Relaxed crystal structures

NaMnSi2O6 (C2/c), relaxed in PBE:
{"group": "C2/c", "cell": {"a": 9.624, "b": 8.68, "c": 5.435, "beta": 104.72}, "sites": [["Na", "4e", 0, 0.2035, 0.25], ["Mn", "4e", 0, 0.5946, 0.25], ["Si", "8f", 0.2062, 0.0878, 0.7534], ["O", "8f", 0.1182, 0.4246, 0.1666], ["O", "8f", 0.1385, 0.2593, 0.7009], ["O", "8f", 0.1439, 0.0054, 0.9791]]}

Na2MnSiO4 (Pc), relaxed in PBE:
{"group": "Pn", "cell": {"a": 7.013, "b": 5.685, "c": 5.401, "beta": 89.74}, "sites": [["Mn", "2a", 0.125, 0.8175, 0], ["Si", "2a", 0.3704, 0.3141, 0.0043], ["Na", "2a", 0.1169, 0.1787, 0.4935], ["Na", "2a", 0.3721, 0.6625, 0.4904], ["O", "2a", 0.0641, 0.7941, 0.3703], ["O", "2a", 0.3945, 0.2935, 0.308], ["O", "2a", 0.1773, 0.1649, 0.9214], ["O", "2a", 0.3469, 0.5945, 0.925]]}

Li2MnSiO4 (Pmn21), relaxed in PBE:
{"group": "Pmn2_1", "cell": {"a": 6.31, "b": 5.42, "c": 5.038}, "sites": [["Li", "4b", 0.2494, 0.331, 0.99], ["Mn", "2a", 0.5, 0.8333, 0.9887], ["Si", "2a", 0, 0.8235, -0.0036], ["O", "4b", 0.2139, 0.68, 0.8849], ["O", "2a", 0, 0.1155, 0.8968], ["O", "2a", 0.5, 0.1822, 0.8244]]}

Li2MnSiO4 (Pc), relaxed in PBE:
{"group": "Pn", "cell": {"a": 6.319, "b": 5.466, "c": 5.056, "beta": 89.86}, "sites": [["Mn", "2a", 0.123, 0.8339, 0.992], ["Si", "2a", 0.3679, 0.3288, -0.0025], ["Li", "2a", 0.1165, 0.1807, 0.4922], ["Li", "2a", 0.3686, 0.6523, 0.4921], ["O", "2a", 0.0832, 0.8194, 0.3975], ["O", "2a", 0.3645, 0.325, 0.3245], ["O", "2a", 0.1515, 0.1919, 0.8861], ["O", "2a", 0.3723, 0.6139, 0.8885]]}

BaMnSiO4 (P63), relaxed in PBE:
{"group": "P6_3", "cell": {"a": 5.36, "c": 8.885}, "sites": [["Ba", "2a", 0, 0, 0.25], ["Mn", "2b", "1/3", "2/3", 0.0414], ["Si", "2b", "1/3", "2/3", 0.4506], ["O", "2b", "1/3", "2/3", 0.2661], ["O", "6c", 0.6907, 0.0531, 0.0073]]}

BeMnSiO4 (Pc), relaxed in PBE:
{"group": "Pn", "cell": {"a": 6.416, "b": 4.985, "c": 4.871, "beta": 89.61}, "sites": [["Be", "2a", 0.125, 0.8087, 0], ["Si", "2a", 0.3753, 0.3115, 0.0021], ["Mn", "2a", 0.3782, 0.7023, 0.4929], ["O", "2a", 0.0865, 0.7791, 0.3329], ["O", "2a", 0.4224, 0.3079, 0.334], ["O", "2a", 0.1692, 0.1257, 0.932], ["O", "2a", 0.3252, 0.624, 0.9091]]}

MnSiO2(OH)2 (P42cm), relaxed in PBE:
{"group": "P4_2cm", "cell": {"a": 4.503, "c": 8.779}, "sites": [["Si", "2a", 0, 0, 0], ["Mn", "2b", 0.5, 0.5, 0.9908], ["O", "4d", 0.2126, 0.2126, 0.1113], ["O", "4d", 0.2117, 0.2117, 0.396], ["H", "4d", 0.2046, 0.2046, 0.2316]]}

BeMnSiO4 (I-4), relaxed in PBE:
{"group": "I-4", "cell": {"a": 4.548, "c": 7.407}, "sites": [["Si", "2a", 0, 0, 0], ["Mn", "2b", 0, 0, 0.5], ["Be", "2c", 0, 0.5, 0.25], ["O", "8g", 0.163, 0.2553, 0.1227]]}

Mn3Si2O5(OH)4 (P31m), relaxed in PBE:
{"group": "P31m", "cell": {"a": 5.462, "c": 7.584}, "sites": [["Mn", "3c", 0.3336, 0, 0.462], ["Si", "2b", "1/3", "2/3", 0.0745], ["O", "2b", "1/3", "2/3", 0.2866], ["O", "3c", 0.5091, 0, -0.0046], ["O", "3c", 0.664, 0, 0.6032], ["O", "1a", 0, 0, 0.3079], ["H", "3c", 0.6478, 0, 0.731], ["H", "1a", 0, 0, 0.1802]]}

MgMnSiO4 (Pc), relaxed in PBE:
{"group": "Pn", "cell": {"a": 6.331, "b": 5.686, "c": 5.215, "beta": 88.94}, "sites": [["Mg", "2a", 0.125, 0.8337, 0], ["Si", "2a", 0.3722, 0.332, 0.0052], ["Mn", "2a", 0.3765, 0.6534, 0.4999], ["O", "2a", 0.0894, 0.7799, 0.3727], ["O", "2a", 0.4002, 0.3359, 0.3181], ["O", "2a", 0.1616, 0.1713, 0.9384], ["O", "2a", 0.3423, 0.6011, 0.892]]}

Li2MnSiO4 (Cmc21), relaxed in PBE:
{"group": "Cmc2_1", "cell": {"a": 6.321, "b": 10.853, "c": 5.063}, "sites": [["Li", "8b", 0.264, 0.4159, 0.99], ["Mn", "4a", 0.5, 0.1638, 0.9892], ["Si", "4a", 0, 0.1663, 0.9956], ["O", "8b", 0.2131, 0.0932, 0.8855], ["O", "4a", 0, 0.3125, 0.8953], ["O", "4a", 0.5, 0.3343, 0.8213]]}

LiFeSiO4 (Pc), relaxed in PBE:
{"group": "Pn", "cell": {"a": 6.382, "b": 5.429, "c": 5.09, "beta": 89.18}, "sites": [["Fe", "2a", 0.125, 0.8274, 0], ["Si", "2a", 0.3738, 0.3308, 0.0041], ["Li", "2a", 0.3759, 0.6571, 0.4989], ["O", "2a", 0.0903, 0.7787, 0.366], ["O", "2a", 0.4039, 0.3304, 0.3251], ["O", "2a", 0.164, 0.1658, 0.9347], ["O", "2a", 0.3435, 0.6135, 0.8923]]}

LiFeSiO4 (Pc), relaxed in PBE:
{"group": "Pn", "cell": {"a": 6.697, "b": 5.21, "c": 5.088, "beta": 90.23}, "sites": [["Fe", "2a", 0.125, 0.8216, 0], ["Si", "2a", 0.3742, 0.3143, 0.0014], ["Li", "2a", 0.1237, 0.1794, 0.4982], ["O", "2a", 0.0725, 0.8164, 0.3647], ["O", "2a", 0.3867, 0.2631, 0.3212], ["O", "2a", 0.1771, 0.1616, 0.8853], ["O", "2a", 0.3599, 0.623, 0.9402]]}
